Relaxed point defects in CsWO3F (P-1)

Each is one defect in a periodic cell, named by the atoms that it adds and removes. Nearby atoms may have rearranged, and its site needn't be the most stable one. Unless it was free, the lattice is the bulk crystal's, which may come from another functional.

Ba in place of one Cs atom (BaCs9F10O30W10, charge +1), loosely relaxed in r2SCAN:
60
Lattice="-7.4868 3.8431 6.3877 -8.2471 3.0016 -6.3883 -1.5292 -9.8369 6.3841" pbc="T T T"
O -8.942 2.221 -4.448
O -6.975 0.51 -2.983
W -7.893 2.002 -2.386
O -9.533 1.314 -2.124
O -4.417 1.221 -1.984
Cs -5.425 -1.763 -1.275
Cs -10.536 -1.629 -1.28
O -12.399 1.798 -0.798
O -7.294 2.182 -0.772
O -2.904 -1.749 0.594
O -8.174 -2.202 0.69
O -13.51 5.016 0.683
Cs -9.885 1.783 1.249
Cs -4.833 1.795 1.205
Ba -9.41 -4.966 1.389
O -5.827 -1.253 1.871
O -10.901 -1.135 2.056
F -1.543 -3.445 2.219
W -2.281 -1.635 2.204
F -6.941 -3.885 2.298
F -11.82 -3.724 2.33
W -7.434 -1.954 2.253
W -12.906 5.169 2.299
W -12.524 -1.848 2.37
F -7.305 3.154 2.356
F -12.349 3.289 2.381
O -7.909 -6.986 2.857
O -8.329 -0.475 2.909
O -3.318 -0.262 2.91
O -13.431 -0.389 3.081
O -8.992 -2.831 3.348
O -3.749 -2.659 3.25
O -9.393 4.191 3.432
O -14.017 -2.75 3.481
F -9.974 -5.911 3.881
W -4.77 -1.283 3.975
F -5.487 0.532 3.959
F -4.815 -6.115 4.137
W -9.838 -1.319 4.067
F -15.548 0.583 4.127
F -10.396 0.561 4.068
W -4.273 -7.997 4.159
O -6.37 -2.091 4.21
W -14.97 -1.289 4.161
O -11.469 -1.997 4.397
Cs -7.832 1.991 5.129
Cs -12.525 -4.841 5.194
Cs -7.368 -4.754 5.298
O -9.128 -1.236 5.647
O -3.582 -7.959 5.76
O -14.418 -1.212 5.81
O -10.012 -4.846 7.122
O -4.941 -4.961 7.163
Cs -11.739 -1.216 7.6
Cs -6.66 -1.258 7.653
O -12.8 -3.988 8.443
O -7.715 -4.143 8.487
W -9.377 -4.795 8.732
O -10.242 -3.303 9.442
O -8.363 -4.985 10.803

Ba in place of one Cs atom (BaCs9F10O30W10, charge -1), loosely relaxed in r2SCAN:
60
Lattice="-7.4868 3.8431 6.3877 -8.2471 3.0016 -6.3883 -1.5292 -9.8369 6.3841" pbc="T T T"
O -8.933 2.107 -4.399
O -6.97 0.466 -2.996
W -7.915 1.943 -2.398
O -9.533 1.241 -2.073
O -4.43 1.222 -2.019
Cs -5.49 -1.796 -1.154
Cs -10.622 -1.633 -1.2
O -12.451 1.863 -0.871
O -7.277 2.148 -0.797
O -2.919 -1.81 0.615
O -13.522 4.97 0.674
O -8.374 -2.179 0.865
Cs -9.92 1.815 1.252
Cs -4.814 1.808 1.277
Ba -9.235 -4.856 1.47
O -10.868 -1.029 1.932
O -5.869 -1.168 2.104
F -6.794 -3.842 2.221
W -2.318 -1.685 2.237
F -11.749 -3.746 2.263
F -1.586 -3.522 2.264
F -7.293 3.19 2.327
W -12.911 5.142 2.285
W -7.637 -1.908 2.444
F -12.34 3.266 2.397
W -12.391 -1.815 2.455
O -7.907 -7.023 2.848
O -8.337 -0.138 2.841
O -3.291 -0.273 2.891
O -13.444 -0.371 3.074
O -3.775 -2.67 3.271
O -9 -3.041 3.418
O -9.392 4.216 3.407
O -14.031 -2.742 3.523
F -9.988 -5.979 3.885
W -4.892 -1.283 3.902
W -9.632 -1.232 3.932
F -5.448 0.615 4.048
W -4.291 -7.976 4.112
F -4.853 -6.097 4.066
W -14.948 -1.266 4.126
F -15.551 0.626 4.101
F -10.563 0.583 4.118
O -11.421 -1.999 4.215
O -6.444 -2.107 4.342
Cs -12.489 -4.817 5.116
Cs -7.898 1.982 5.086
Cs -7.325 -4.793 5.295
O -8.943 -1.124 5.522
O -3.619 -7.917 5.712
O -14.442 -1.168 5.795
O -10.005 -4.838 7.108
O -4.921 -5.069 7.278
Cs -11.705 -1.173 7.459
Cs -6.613 -1.26 7.579
O -7.712 -4.096 8.436
O -12.81 -4.001 8.402
W -9.36 -4.757 8.718
O -10.262 -3.271 9.399
O -8.377 -4.931 10.734

Ba in place of one Cs atom (BaCs9F10O30W10, charge -3), loosely relaxed in r2SCAN:
60
Lattice="-7.4868 3.8431 6.3877 -8.2471 3.0016 -6.3883 -1.5292 -9.8369 6.3841" pbc="T T T"
O -8.917 2.122 -4.47
O -6.98 0.449 -2.955
W -7.878 1.952 -2.442
O -4.398 1.174 -2.202
O -9.541 1.29 -2.149
Cs -5.43 -1.764 -1.229
Cs -10.712 -1.655 -1.22
O -12.444 1.871 -0.926
O -7.297 2.176 -0.815
O -2.898 -1.829 0.592
O -8.391 -2.16 0.836
O -13.479 4.864 0.793
Cs -4.759 1.869 1.169
Ba -9.198 -4.923 1.325
Cs -9.826 1.852 1.274
O -10.863 -1.043 1.987
O -5.868 -1.181 2.071
F -6.786 -3.849 2.176
F -1.562 -3.51 2.236
W -2.292 -1.669 2.213
F -11.814 -3.757 2.283
F -12.297 3.203 2.339
F -7.136 3.23 2.286
W -7.64 -1.947 2.411
W -12.768 5.153 2.385
W -12.426 -1.797 2.503
O -7.909 -7.026 2.836
O -3.294 -0.264 2.833
O -8.326 -0.178 2.86
O -13.424 -0.343 3.087
O -3.764 -2.668 3.231
O -8.992 -3.079 3.375
O -9.433 3.964 3.465
O -14.032 -2.713 3.556
F -9.992 -5.961 3.821
W -9.637 -1.279 3.921
W -4.893 -1.294 3.851
W -4.097 -7.934 4.018
F -5.444 0.608 3.988
W -15.077 -1.258 4.059
F -5.041 -6.128 4.181
O -11.418 -2.042 4.238
F -10.541 0.54 4.182
F -15.54 0.706 4.186
O -6.428 -2.139 4.311
Cs -12.53 -4.836 5.147
Cs -7.841 1.967 5.071
Cs -7.459 -4.762 5.444
O -8.92 -1.211 5.506
O -3.418 -7.891 5.629
O -14.55 -1.086 5.758
O -4.919 -5.028 7.3
O -10.212 -4.832 7.289
Cs -11.712 -1.177 7.439
Cs -6.626 -1.256 7.676
O -12.757 -3.916 8.293
O -7.763 -4.043 8.683
W -9.577 -4.773 8.915
O -10.242 -2.99 9.424
O -8.44 -4.999 10.884

Ba in place of one Cs atom (BaCs9F10O30W10, charge -2, atomic moments summing to 0.9 μB), loosely relaxed in r2SCAN:
60
Lattice="-7.4868 3.8431 6.3877 -8.2471 3.0016 -6.3883 -1.5292 -9.8369 6.3841" pbc="T T T"
O -8.927 2.107 -4.433
O -6.962 0.455 -2.966
W -7.893 1.94 -2.411
O -4.417 1.227 -2.115
O -9.533 1.253 -2.11
Cs -5.452 -1.788 -1.208
Cs -10.678 -1.669 -1.208
O -12.452 1.87 -0.885
O -7.289 2.154 -0.796
O -2.914 -1.826 0.611
O -13.494 4.925 0.751
O -8.397 -2.17 0.866
Cs -4.773 1.834 1.219
Cs -9.858 1.833 1.258
Ba -9.245 -4.871 1.45
O -10.868 -1.031 1.957
O -5.878 -1.173 2.094
F -6.802 -3.836 2.206
W -2.304 -1.683 2.232
F -11.741 -3.756 2.282
F -1.585 -3.527 2.258
F -7.171 3.203 2.266
W -7.646 -1.917 2.439
F -12.303 3.24 2.369
W -12.829 5.154 2.352
W -12.404 -1.812 2.472
O -7.915 -7.021 2.852
O -3.292 -0.274 2.872
O -8.336 -0.147 2.859
O -13.444 -0.366 3.053
O -3.776 -2.671 3.264
O -8.998 -3.052 3.42
O -9.393 4.102 3.392
O -14.028 -2.734 3.536
F -10.002 -5.977 3.869
W -4.892 -1.286 3.888
W -9.636 -1.246 3.939
F -5.443 0.616 4.024
W -4.191 -7.954 4.079
F -4.984 -6.106 4.138
W -15.016 -1.268 4.076
F -10.561 0.567 4.147
F -15.558 0.657 4.102
O -11.421 -2.007 4.231
O -6.439 -2.116 4.335
Cs -12.519 -4.821 5.141
Cs -7.868 1.996 5.06
Cs -7.376 -4.786 5.374
O -8.938 -1.147 5.528
O -3.527 -7.91 5.685
O -14.497 -1.122 5.752
O -10.083 -4.837 7.149
O -4.905 -5.088 7.284
Cs -11.741 -1.167 7.478
Cs -6.624 -1.245 7.618
O -12.769 -3.955 8.348
O -7.728 -4.112 8.53
W -9.458 -4.762 8.77
O -10.257 -3.14 9.401
O -8.419 -4.958 10.785

Ba in place of one Cs atom (BaCs9F10O30W10, atomic moments summing to 0.9 μB), loosely relaxed in r2SCAN:
60
Lattice="-7.4868 3.8431 6.3877 -8.2471 3.0016 -6.3883 -1.5292 -9.8369 6.3841" pbc="T T T"
O -8.903 2.215 -4.522
O -6.964 0.357 -3
W -7.789 1.982 -2.449
O -9.506 1.287 -2.234
O -4.462 1.183 -1.926
Cs -5.346 -1.754 -1.323
Cs -10.502 -1.646 -1.325
O -12.39 1.79 -0.811
O -7.215 2.171 -0.825
O -2.872 -1.791 0.63
O -8.196 -2.25 0.701
O -13.589 4.974 0.728
Cs -9.833 1.801 1.186
Cs -4.818 1.788 1.19
Ba -9.444 -4.992 1.461
O -5.833 -1.261 1.821
O -10.901 -1.152 2.046
F -1.545 -3.494 2.171
W -7.422 -1.967 2.243
W -2.214 -1.644 2.237
F -6.93 -3.894 2.309
F -12.191 3.283 2.299
W -12.981 5.145 2.345
F -11.845 -3.73 2.354
W -12.529 -1.849 2.372
F -7.295 3.155 2.385
O -7.925 -6.882 2.82
O -8.327 -0.487 2.888
O -3.316 -0.277 2.897
O -13.424 -0.384 3.076
O -3.749 -2.679 3.253
O -8.993 -2.837 3.359
O -14.02 -2.741 3.494
O -9.382 4.189 3.463
F -10.103 -5.936 3.891
F -5.483 0.526 3.938
W -4.747 -1.293 3.955
F -10.377 0.569 4.033
W -4.346 -8.003 4.121
W -9.829 -1.316 4.059
F -15.533 0.603 4.12
F -4.854 -6.097 4.156
O -6.365 -2.086 4.177
W -14.972 -1.274 4.164
O -11.465 -1.98 4.402
Cs -7.834 1.999 5.154
Cs -12.558 -4.862 5.253
Cs -7.408 -4.764 5.3
O -9.114 -1.217 5.634
O -3.631 -7.907 5.72
O -14.395 -1.184 5.803
O -10.017 -4.862 7.145
O -4.959 -4.967 7.171
Cs -11.771 -1.244 7.628
Cs -6.598 -1.196 7.671
O -7.721 -4.143 8.512
O -12.802 -4.003 8.553
W -9.392 -4.788 8.762
O -10.25 -3.292 9.436
O -8.361 -4.966 10.833
